Relaxed structures: Pm-3m TiRu(110) on Im-3m Mo(110)

1 cell of TiRu(110) on 2 of Mo(110), with [001] along [001]; the film is strained by +2.8% and +2.8% in the plane and −1.9% along its normal. The learned potential PET-MAD placed the film on the substrate, for up to three pairs of terminations. DFT then relaxed up to 6 Å on each side of the interface, with the rest of the substrate held and the rest of the film rigid, and the same atoms of each slab alone.

The interface (12 Mo, 6 Ru and 6 Ti atoms), relaxed in r2SCAN+rVV10:
24
Lattice="1.818 2.571 0 -3.6359 2.571 0 0 0 38.4" pbc="T T F"
Mo -1.819 1.288 7.311
Mo 0.908 1.288 7.311
Mo 0 0 9.431
Mo -0.909 2.571 9.431
Mo -1.818 1.286 11.657
Mo 0.909 1.285 11.657
Mo 0 0.001 13.864
Mo -0.91 2.57 13.89
Mo 0.909 1.287 16.113
Mo -0.002 3.855 16.076
Mo -0.001 0.001 18.284
Mo -0.911 2.57 18.3
Ti 0.907 1.286 20.508
Ru -0.002 3.856 20.487
Ti -0.911 2.571 22.608
Ru 1.816 2.571 22.611
Ti 0.906 1.286 24.726
Ru -0.002 3.856 24.715
Ti -0.913 2.571 26.831
Ru 1.817 2.57 26.808
Ru -1.818 1.286 28.942
Ti 0.908 1.29 29.011
Ru -3.63 2.57 30.917
Ti -0.909 2.579 31.063

The strained slab of Pm-3m TiRu(110) alone (6 Ru and 6 Ti atoms), relaxed in r2SCAN+rVV10:
12
Lattice="1.818 2.571 0 -3.6359 2.571 0 0 0 24" pbc="T T F"
Ti -2.721 3.858 6.756
Ru -1.821 1.291 6.872
Ru 0.002 0.002 8.842
Ti -0.907 2.573 8.798
Ti 0.91 1.288 10.948
Ru -1.816 1.287 10.957
Ru -3.633 2.573 13.031
Ti -0.909 2.574 13.055
Ru -1.814 1.289 15.165
Ti 0.911 1.293 15.235
Ru -3.627 2.572 17.141
Ti -0.905 2.581 17.287
